Relaxed structures: amorphous Hf0.6Ta0.4O1.6N0.4 on GaN

The learned potential PET-MAD made the insulator by melting and quenching. DFT then relaxed each cell, the stacks only partly.

A periodic stack with two interfaces, and hydrogen caps where the channel is cut (Ga120H18Hf21N136O62Ta14), relaxed in r2SCAN:
371
Lattice="9.5674 5.5237 0 -9.5674 5.5237 0 0 0 44.403" pbc="T T T"
Ga 0.025 5.555 0.037
Ga 1.623 2.796 0.059
Ga -3.128 5.587 0.102
Ga 1.577 8.333 0.063
Ga -1.607 8.354 0.188
N -3.179 1.885 0.636
N 0.01 1.906 0.649
N 4.775 4.603 0.588
N -7.999 4.652 0.612
N -4.773 4.672 0.615
N 3.21 7.428 0.588
N 3.212 1.859 0.665
N -1.544 4.625 0.674
N 1.633 4.647 0.652
N 7.96 4.684 0.699
N -3.207 7.409 0.723
N 0.003 7.403 0.674
Ga -3.188 1.849 2.57
Ga -0.003 1.851 2.591
Ga -7.977 4.616 2.578
Ga -4.789 4.609 2.571
Ga -1.584 4.598 2.608
Ga 1.603 4.608 2.596
Ga 4.783 4.598 2.566
Ga 7.97 4.627 2.619
Ga -6.37 7.363 2.594
Ga -3.203 7.369 2.636
Ga 0.004 7.366 2.621
Ga 3.199 7.375 2.568
N 0 0 3.237
N -4.784 2.762 3.237
N -1.595 2.762 3.237
N 1.595 2.762 3.237
N 4.784 2.762 3.237
N -6.378 5.524 3.237
N -3.189 5.524 3.237
N 0 5.524 3.237
N 3.189 5.524 3.237
N 6.378 5.524 3.237
N -1.595 8.286 3.237
N 1.595 8.286 3.237
Ga 0 0 5.194
Ga -4.784 2.762 5.194
Ga -1.595 2.762 5.194
Ga 1.595 2.762 5.194
Ga 4.784 2.762 5.194
Ga -6.378 5.524 5.194
Ga -3.189 5.524 5.194
Ga 0 5.524 5.194
Ga 3.189 5.524 5.194
Ga 6.378 5.524 5.194
Ga -1.595 8.286 5.194
Ga 1.595 8.286 5.194
N -3.189 1.841 5.835
N 0 1.841 5.835
N 3.189 1.841 5.835
N -7.973 4.603 5.835
N -4.784 4.603 5.835
N -1.595 4.603 5.835
N 1.595 4.603 5.835
N 4.784 4.603 5.835
N 7.973 4.603 5.835
N -3.189 7.365 5.835
N 0 7.365 5.835
N 3.189 7.365 5.835
Ga -3.189 1.841 7.792
Ga 0 1.841 7.792
Ga 3.189 1.841 7.792
Ga -7.973 4.603 7.792
Ga -4.784 4.603 7.792
Ga -1.595 4.603 7.792
Ga 1.595 4.603 7.792
Ga 4.784 4.603 7.792
Ga 7.973 4.603 7.792
Ga -3.189 7.365 7.792
Ga 0 7.365 7.792
Ga 3.189 7.365 7.792
N 0 0 8.432
N -4.784 2.762 8.432
N -1.595 2.762 8.432
N 1.595 2.762 8.432
N 4.784 2.762 8.432
N -6.378 5.524 8.432
N -3.189 5.524 8.432
N 0 5.524 8.432
N 3.189 5.524 8.432
N 6.378 5.524 8.432
N -1.595 8.286 8.432
N 1.595 8.286 8.432
Ga 0 0 10.389
Ga -4.784 2.762 10.389
Ga -1.595 2.762 10.389
Ga 1.595 2.762 10.389
Ga 4.784 2.762 10.389
Ga -6.378 5.524 10.389
Ga -3.189 5.524 10.389
Ga 0 5.524 10.389
Ga 3.189 5.524 10.389
Ga 6.378 5.524 10.389
Ga -1.595 8.286 10.389
Ga 1.595 8.286 10.389
N -3.189 1.841 11.029
N 0 1.841 11.029
N 3.189 1.841 11.029
N -7.973 4.603 11.029
N -4.784 4.603 11.029
N -1.595 4.603 11.029
N 1.595 4.603 11.029
N 4.784 4.603 11.029
N 7.973 4.603 11.029
N -3.189 7.365 11.029
N 0 7.365 11.029
N 3.189 7.365 11.029
H -3.189 1.841 12.049
H 0 1.841 12.049
H 3.189 1.841 12.049
H -7.973 4.603 12.049
H -1.595 4.603 12.049
H 4.784 4.603 12.049
H -3.189 7.365 12.049
H 0 7.365 12.049
H 3.189 7.365 12.049
H -3.189 1.841 16.009
H 0 1.841 16.009
H 3.189 1.841 16.009
H -7.973 4.603 16.009
H -1.595 4.603 16.009
H 4.784 4.603 16.009
H -3.189 7.365 16.009
H 0 7.365 16.009
H 3.189 7.365 16.009
N -3.189 1.841 17.029
N 0 1.841 17.029
N 3.189 1.841 17.029
N -7.973 4.603 17.029
N -4.784 4.603 17.029
N -1.595 4.603 17.029
N 1.595 4.603 17.029
N 4.784 4.603 17.029
N 7.973 4.603 17.029
N -3.189 7.365 17.029
N 0 7.365 17.029
N 3.189 7.365 17.029
Ga 0 0 17.669
Ga -4.784 2.762 17.669
Ga -1.595 2.762 17.669
Ga 1.595 2.762 17.669
Ga 4.784 2.762 17.669
Ga -6.378 5.524 17.669
Ga -3.189 5.524 17.669
Ga 0 5.524 17.669
Ga 3.189 5.524 17.669
Ga 6.378 5.524 17.669
Ga -1.595 8.286 17.669
Ga 1.595 8.286 17.669
N 0 0 19.626
N -4.784 2.762 19.626
N -1.595 2.762 19.626
N 1.595 2.762 19.626
N 4.784 2.762 19.626
N -6.378 5.524 19.626
N -3.189 5.524 19.626
N 0 5.524 19.626
N 3.189 5.524 19.626
N 6.378 5.524 19.626
N -1.595 8.286 19.626
N 1.595 8.286 19.626
Ga -3.189 1.841 20.266
Ga 0 1.841 20.266
Ga 3.189 1.841 20.266
Ga -7.973 4.603 20.266
Ga -4.784 4.603 20.266
Ga -1.595 4.603 20.266
Ga 1.595 4.603 20.266
Ga 4.784 4.603 20.266
Ga 7.973 4.603 20.266
Ga -3.189 7.365 20.266
Ga 0 7.365 20.266
Ga 3.189 7.365 20.266
N -3.189 1.841 22.223
N 0 1.841 22.223
N 3.189 1.841 22.223
N -7.973 4.603 22.223
N -4.784 4.603 22.223
N -1.595 4.603 22.223
N 1.595 4.603 22.223
N 4.784 4.603 22.223
N 7.973 4.603 22.223
N -3.189 7.365 22.223
N 0 7.365 22.223
N 3.189 7.365 22.223
Ga 0 0 22.863
Ga -4.784 2.762 22.863
Ga -1.595 2.762 22.863
Ga 1.595 2.762 22.863
Ga 4.784 2.762 22.863
Ga -6.378 5.524 22.863
Ga -3.189 5.524 22.863
Ga 0 5.524 22.863
Ga 3.189 5.524 22.863
Ga 6.378 5.524 22.863
Ga -1.595 8.286 22.863
Ga 1.595 8.286 22.863
N 0 0 24.82
N -4.784 2.762 24.82
N -1.595 2.762 24.82
N 1.595 2.762 24.82
N 4.784 2.762 24.82
N -6.378 5.524 24.82
N -3.189 5.524 24.82
N 0 5.524 24.82
N 3.189 5.524 24.82
N 6.378 5.524 24.82
N -1.595 8.286 24.82
N 1.595 8.286 24.82
Ga -0.002 1.836 25.425
Ga -6.378 7.358 25.447
Ga 1.592 10.115 25.445
Ga -4.772 4.606 25.464
Ga -1.593 4.6 25.476
Ga 1.593 4.606 25.459
Ga 4.781 4.608 25.466
Ga 7.969 4.603 25.463
Ga -3.182 7.351 25.503
Ga -0.004 7.362 25.476
Ga 3.175 7.357 25.466
Ga 6.376 7.356 25.459
N 0.002 1.794 27.352
N -1.587 4.542 27.415
N -4.757 4.584 27.415
N 1.592 4.562 27.398
N 4.766 4.58 27.407
N -6.383 7.314 27.402
N -0.037 7.326 27.415
N 3.144 7.319 27.421
N 6.35 7.325 27.407
N -1.599 10.116 27.403
N 1.587 10.069 27.369
N -3.183 7.304 27.514
Ga 1.573 2.717 27.95
Ga -1.591 2.685 28.001
Ga -6.392 5.465 27.998
Ga -4.806 8.256 27.999
Ga 4.752 8.259 27.958
Ga 0.019 11.013 27.982
Ga -0.016 5.471 28.102
Ga 3.163 5.474 28.061
Ga 6.38 5.491 28.11
Ga 1.537 8.247 28.087
Ga -1.58 8.283 28.074
Ga -3.151 5.425 28.172
O 1.567 2.581 29.818
O -6.429 5.105 29.788
O -9.377 5.533 29.837
O 4.528 8.156 29.826
N -1.482 2.389 29.879
O 4.654 2.84 29.873
N 0.235 5.564 29.934
O -1.594 8.606 29.928
O -2.932 4.998 29.987
O 3.088 5.409 30.002
N 6.214 5.356 29.977
N 1.469 8.232 30.015
Hf 6.226 3.641 30.936
Ta 3.071 9.143 30.938
Ta 1.422 6.387 31.005
Ta 0.08 1.724 31.099
Hf 2.963 3.34 31.086
Ta -2.248 3.583 31.089
Hf 4.896 6.551 31.061
Hf -0.132 9.527 31.217
O -0.51 0.305 32.136
O -5.17 4.596 32.105
O 4.724 4.675 32.067
N 3.212 7.379 32.051
N -3.382 2.31 32.185
N -0.696 3.364 32.178
O 1.618 2.154 32.265
O -5.38 7.77 32.322
O 1.682 9.598 32.311
O 2.081 4.721 32.432
O 0.33 7.278 32.433
O -1.826 8.987 32.441
O -2.852 6.417 32.93
Ta -4.717 6.151 32.967
Hf 0.719 3.443 33.733
Hf -1.29 7.483 33.751
Hf 2.188 8.083 33.793
Hf 3.737 4.802 33.919
Ta -3.467 2.325 34.082
O 5.33 5.995 34.38
O 4.305 8.483 34.459
O 2.78 6.38 34.73
O -2.695 3.832 34.774
N -5.316 6.025 34.752
O 5.354 3.539 34.863
O -0.216 4.835 34.944
O 0.456 7.442 34.924
O 0.413 2.006 35.035
O 2.322 3.931 34.999
O 7.554 6.659 35.014
O -1.355 9.238 35.038
Ta 6.768 4.942 35.281
O 2.026 9.45 35.342
O -2.16 6.728 35.527
Hf -4.063 7.235 35.891
Hf -5.644 4.287 36.01
Hf 1.35 5.666 36.047
Hf -1.863 4.78 36.494
Hf 0.274 8.973 36.452
Ta -0.315 1.637 36.688
O -3.929 5.13 36.761
O 6.506 5.068 37.054
N -9.359 5.41 37.101
N -1.969 2.7 37.347
N 1.275 7.459 37.442
O 4.471 7.946 37.447
O -0.016 4.992 37.519
O 2.641 5.091 37.609
O -6.348 5.096 37.702
O -4.452 7.626 37.701
O 1.066 2.261 37.874
O -1.157 8.645 38.019
O -2.205 5.89 38.273
Ta -3.447 2.291 38.538
Hf 2.897 6.842 38.511
Hf -4.462 5.887 38.732
Hf -0.503 6.809 38.745
Hf -7.921 5.833 38.761
Hf 7.132 4.529 38.954
Hf 1.31 3.988 39.113
O 5.447 6.092 39.274
O -3.983 3.901 39.364
N 8.367 5.908 39.652
O -6.131 6.503 39.741
N 1.231 5.991 39.821
O 1.42 9.738 39.901
O -0.217 3.265 40.163
O 2.831 3.477 40.226
O -3.26 8.877 40.293
O 3.307 7.405 40.42
O -2.754 2.23 40.517
O 1.216 1.174 40.637
O -3.681 6.017 40.582
O -1.081 7.212 40.603
Ta -0.774 1.629 41.057
Hf 5.072 6.75 41.418
Ta 3.115 2.023 41.479
Hf -3.125 4.093 41.469
Ta -2.717 7.507 41.484
Ta 1.723 6.672 41.574
Ta -8.217 4.842 41.721
N -4.487 3.031 42.431
N -6.658 5.661 42.445
N -0.188 0.199 42.49
O -1.55 2.937 42.523
O 3.27 5.914 42.484
O -4.796 7.913 42.465
O 1.453 8.467 42.478
O 6.136 5.671 42.582
O 1.92 2.832 42.657
O -2.688 5.717 42.721
O 0.528 5.819 42.679
O -1.927 8.473 42.828
Ga -4.733 2.851 44.302
Ga -6.379 5.573 44.336
Ga -0.061 0.086 44.385
Ga -1.582 2.802 44.377
Ga 3.208 5.564 44.383
Ga 6.381 5.558 44.378
Ga -4.773 8.273 44.377

A periodic stack with two interfaces, and hydrogen caps where the channel is cut (Ga120H18Hf21N136O62Ta14), relaxed in r2SCAN:
371
Lattice="9.5674 5.5237 0 -9.5674 5.5237 0 0 0 44.5182" pbc="T T T"
Ga 1.623 2.737 0.024
Ga -6.331 5.536 0.038
Ga 0.001 5.509 0.005
Ga -1.684 2.807 0.069
Ga 4.753 2.788 0.077
Ga -3.202 5.552 0.116
Ga 1.593 8.308 0.307
N -0.044 1.863 0.585
N -7.99 4.64 0.639
N -4.776 4.57 0.63
N 1.606 4.602 0.591
N 7.978 4.629 0.632
N 4.784 4.661 0.602
N -0.022 7.376 0.59
N 3.186 7.38 0.624
N 6.314 7.387 0.649
N -1.587 4.647 0.706
N -6.378 7.348 0.72
N -3.188 7.397 0.697
Ga -0.01 1.844 2.57
Ga -7.977 4.628 2.62
Ga -4.781 4.585 2.577
Ga -1.595 4.606 2.624
Ga 1.603 4.603 2.569
Ga 4.791 4.619 2.557
Ga 7.967 4.613 2.57
Ga -6.374 7.364 2.626
Ga -3.19 7.372 2.615
Ga -0.022 7.359 2.606
Ga 3.216 7.359 2.595
Ga 6.361 7.363 2.567
N 0 0 3.237
N -4.784 2.762 3.237
N -1.595 2.762 3.237
N 1.595 2.762 3.237
N 4.784 2.762 3.237
N -6.378 5.524 3.237
N -3.189 5.524 3.237
N 0 5.524 3.237
N 3.189 5.524 3.237
N 6.378 5.524 3.237
N -1.595 8.286 3.237
N 1.595 8.286 3.237
Ga 0 0 5.194
Ga -4.784 2.762 5.194
Ga -1.595 2.762 5.194
Ga 1.595 2.762 5.194
Ga 4.784 2.762 5.194
Ga -6.378 5.524 5.194
Ga -3.189 5.524 5.194
Ga 0 5.524 5.194
Ga 3.189 5.524 5.194
Ga 6.378 5.524 5.194
Ga -1.595 8.286 5.194
Ga 1.595 8.286 5.194
N -3.189 1.841 5.835
N 0 1.841 5.835
N 3.189 1.841 5.835
N -7.973 4.603 5.835
N -4.784 4.603 5.835
N -1.595 4.603 5.835
N 1.595 4.603 5.835
N 4.784 4.603 5.835
N 7.973 4.603 5.835
N -3.189 7.365 5.835
N 0 7.365 5.835
N 3.189 7.365 5.835
Ga -3.189 1.841 7.792
Ga 0 1.841 7.792
Ga 3.189 1.841 7.792
Ga -7.973 4.603 7.792
Ga -4.784 4.603 7.792
Ga -1.595 4.603 7.792
Ga 1.595 4.603 7.792
Ga 4.784 4.603 7.792
Ga 7.973 4.603 7.792
Ga -3.189 7.365 7.792
Ga 0 7.365 7.792
Ga 3.189 7.365 7.792
N 0 0 8.432
N -4.784 2.762 8.432
N -1.595 2.762 8.432
N 1.595 2.762 8.432
N 4.784 2.762 8.432
N -6.378 5.524 8.432
N -3.189 5.524 8.432
N 0 5.524 8.432
N 3.189 5.524 8.432
N 6.378 5.524 8.432
N -1.595 8.286 8.432
N 1.595 8.286 8.432
Ga 0 0 10.389
Ga -4.784 2.762 10.389
Ga -1.595 2.762 10.389
Ga 1.595 2.762 10.389
Ga 4.784 2.762 10.389
Ga -6.378 5.524 10.389
Ga -3.189 5.524 10.389
Ga 0 5.524 10.389
Ga 3.189 5.524 10.389
Ga 6.378 5.524 10.389
Ga -1.595 8.286 10.389
Ga 1.595 8.286 10.389
N -3.189 1.841 11.029
N 0 1.841 11.029
N 3.189 1.841 11.029
N -7.973 4.603 11.029
N -4.784 4.603 11.029
N -1.595 4.603 11.029
N 1.595 4.603 11.029
N 4.784 4.603 11.029
N 7.973 4.603 11.029
N -3.189 7.365 11.029
N 0 7.365 11.029
N 3.189 7.365 11.029
H -3.189 1.841 12.049
H 0 1.841 12.049
H 3.189 1.841 12.049
H -7.973 4.603 12.049
H -1.595 4.603 12.049
H 4.784 4.603 12.049
H -3.189 7.365 12.049
H 0 7.365 12.049
H 3.189 7.365 12.049
H -3.189 1.841 16.009
H 0 1.841 16.009
H 3.189 1.841 16.009
H -7.973 4.603 16.009
H -1.595 4.603 16.009
H 4.784 4.603 16.009
H -3.189 7.365 16.009
H 0 7.365 16.009
H 3.189 7.365 16.009
N -3.189 1.841 17.029
N 0 1.841 17.029
N 3.189 1.841 17.029
N -7.973 4.603 17.029
N -4.784 4.603 17.029
N -1.595 4.603 17.029
N 1.595 4.603 17.029
N 4.784 4.603 17.029
N 7.973 4.603 17.029
N -3.189 7.365 17.029
N 0 7.365 17.029
N 3.189 7.365 17.029
Ga 0 0 17.669
Ga -4.784 2.762 17.669
Ga -1.595 2.762 17.669
Ga 1.595 2.762 17.669
Ga 4.784 2.762 17.669
Ga -6.378 5.524 17.669
Ga -3.189 5.524 17.669
Ga 0 5.524 17.669
Ga 3.189 5.524 17.669
Ga 6.378 5.524 17.669
Ga -1.595 8.286 17.669
Ga 1.595 8.286 17.669
N 0 0 19.626
N -4.784 2.762 19.626
N -1.595 2.762 19.626
N 1.595 2.762 19.626
N 4.784 2.762 19.626
N -6.378 5.524 19.626
N -3.189 5.524 19.626
N 0 5.524 19.626
N 3.189 5.524 19.626
N 6.378 5.524 19.626
N -1.595 8.286 19.626
N 1.595 8.286 19.626
Ga -3.189 1.841 20.266
Ga 0 1.841 20.266
Ga 3.189 1.841 20.266
Ga -7.973 4.603 20.266
Ga -4.784 4.603 20.266
Ga -1.595 4.603 20.266
Ga 1.595 4.603 20.266
Ga 4.784 4.603 20.266
Ga 7.973 4.603 20.266
Ga -3.189 7.365 20.266
Ga 0 7.365 20.266
Ga 3.189 7.365 20.266
N -3.189 1.841 22.223
N 0 1.841 22.223
N 3.189 1.841 22.223
N -7.973 4.603 22.223
N -4.784 4.603 22.223
N -1.595 4.603 22.223
N 1.595 4.603 22.223
N 4.784 4.603 22.223
N 7.973 4.603 22.223
N -3.189 7.365 22.223
N 0 7.365 22.223
N 3.189 7.365 22.223
Ga 0 0 22.863
Ga -4.784 2.762 22.863
Ga -1.595 2.762 22.863
Ga 1.595 2.762 22.863
Ga 4.784 2.762 22.863
Ga -6.378 5.524 22.863
Ga -3.189 5.524 22.863
Ga 0 5.524 22.863
Ga 3.189 5.524 22.863
Ga 6.378 5.524 22.863
Ga -1.595 8.286 22.863
Ga 1.595 8.286 22.863
N 0 0 24.82
N -4.784 2.762 24.82
N -1.595 2.762 24.82
N 1.595 2.762 24.82
N 4.784 2.762 24.82
N -6.378 5.524 24.82
N -3.189 5.524 24.82
N 0 5.524 24.82
N 3.189 5.524 24.82
N 6.378 5.524 24.82
N -1.595 8.286 24.82
N 1.595 8.286 24.82
Ga -3.194 7.351 25.448
Ga 3.187 7.365 25.429
Ga -3.177 1.844 25.472
Ga 3.174 1.84 25.459
Ga 0.007 1.851 25.516
Ga -7.961 4.605 25.481
Ga -4.78 4.614 25.472
Ga -1.595 4.597 25.491
Ga 1.585 4.59 25.471
Ga 4.786 4.609 25.459
Ga 7.975 4.61 25.451
Ga 0.008 7.348 25.461
N 3.186 7.352 27.348
N -3.156 1.833 27.429
N 3.169 1.834 27.385
N -7.926 4.592 27.448
N -4.762 4.621 27.407
N -1.59 4.568 27.428
N 1.582 4.558 27.394
N 4.791 4.614 27.427
N -3.201 7.34 27.398
N 0.011 7.321 27.423
N -1.584 10.123 27.394
N 0.028 1.84 27.504
Ga -1.595 8.253 27.908
Ga 4.749 2.741 27.95
Ga -4.777 2.76 27.974
Ga 3.15 5.511 27.962
Ga 1.615 8.253 28.013
Ga -9.541 5.51 28.057
Ga -3.159 5.507 28.123
Ga 0.004 5.463 28.127
Ga 6.398 5.534 28.055
Ga -6.334 5.553 28.095
Ga -1.576 2.747 28.154
Ga 1.638 2.756 28.207
O 2.808 5.706 29.779
O -4.786 8.281 29.81
O -1.657 8.276 29.797
N 4.543 8.271 29.812
O 6.493 5.445 29.941
O -6.032 5.83 29.925
O 1.506 8.124 29.918
O 0.074 10.755 29.871
O -1.649 2.668 30.045
N -0.015 5.12 29.99
N -3.027 5.313 30.012
N 2.028 2.883 30.076
Hf -3.196 9.106 30.765
Hf -0.036 9.137 30.809
Ta 3.242 7.333 30.867
Hf -4.706 4.45 31.004
Ta -1.685 4.515 31.102
Ta 1.511 4.552 31.052
Ta 3.45 2.01 31.242
Hf 6.802 7.054 31.484
O 4.731 6.358 31.675
O 3.205 8.926 31.983
N -3.1 3.459 32.062
O -1.758 9.539 32.063
O 3.278 3.724 32.186
O 2.264 6.106 32.241
O -4.06 8.024 32.248
O 1.884 1.346 32.299
O -5.425 5.847 32.356
N 0.197 4.08 32.494
O 0.67 9.503 32.623
O -1.763 5.976 32.689
N -1.324 1.178 32.961
Hf -7.19 4.953 33.112
Hf 3.944 5.366 33.373
Hf 0.487 2.207 33.588
O 5.826 6.079 33.738
Hf -3.097 7.182 33.837
Hf -0.949 10.292 33.841
Ta -0.616 5.126 34.172
O -8.684 5.744 34.405
Hf -2.691 1.938 34.705
O -6.509 4.002 34.691
O -2.072 8.652 34.656
O -0.966 3.344 34.802
O -3.817 3.707 34.808
O 0.721 6.084 34.918
O 1.803 2.701 34.982
O 4.374 4.034 34.968
O 3.361 6.455 35.014
O -4.679 6.574 34.981
O -1.911 6.136 35.237
N 8.181 5.934 35.611
O 0.528 8.926 35.566
Ta -5.009 4.72 35.764
Hf 3.45 2.389 36.029
Hf 2.18 7.732 36.142
O -6.826 5.998 36.44
Hf -8.717 5.252 36.517
Ta 4.366 5.454 36.509
N 5.846 6.847 36.514
Hf -1.052 7.716 36.542
O 3.736 8.861 36.904
O -3.872 4.583 37.346
N 3.234 3.934 37.419
Ta 7.46 5.813 37.35
O -1.239 9.565 37.426
N 0.715 6.995 37.602
N 3.361 6.589 37.71
O -4.75 7.376 37.66
O 5.81 4.662 37.761
O -0.141 0.911 37.887
O -2.12 6.906 37.933
O 1.54 9.512 37.958
O -2.32 2.182 38.317
Hf -4.46 2.584 38.252
O 0.325 3.822 38.326
Hf 1.83 5.198 38.395
Hf -3.607 6.005 38.77
Hf 4.733 3.423 38.972
Ta -0.503 2.374 39.134
Ta 1.124 8.213 39.233
N -4.146 4.111 39.948
O 3.37 4.686 39.95
O 5.121 6.766 40.028
O 1.494 6.302 40.109
O -4.689 7.194 40.133
N 2.884 8.274 40.215
O 0.897 1.876 40.316
O 7.99 6.327 40.284
O -0.145 9.005 40.3
O 6.386 3.732 40.404
O -6.92 5.415 40.377
O -1.433 3.456 40.494
O -2.193 6.203 40.479
Ta 3.37 6.413 40.9
Ta -5.631 4.085 41.124
Hf 7.961 4.62 41.311
Hf -3.014 1.934 41.411
Ta -1.688 4.891 41.734
Ta -7.909 6.341 41.692
Hf -3.442 7.608 41.658
N 4.643 8.21 42.399
O 3.044 5.806 42.626
N 6.772 5.847 42.587
O 0.213 10.913 42.555
O -6.398 5.338 42.733
O -0.208 5.432 42.673
O -1.808 8.491 42.665
O 1.83 2.308 42.789
O -2.134 3.25 42.836
O -3.138 5.751 42.78
O -4.823 8.212 42.817
Ga 4.768 8.279 44.3
Ga 3.193 5.544 44.436
Ga 6.391 5.576 44.379
Ga 9.532 5.542 44.469
Ga -1.644 8.332 44.497
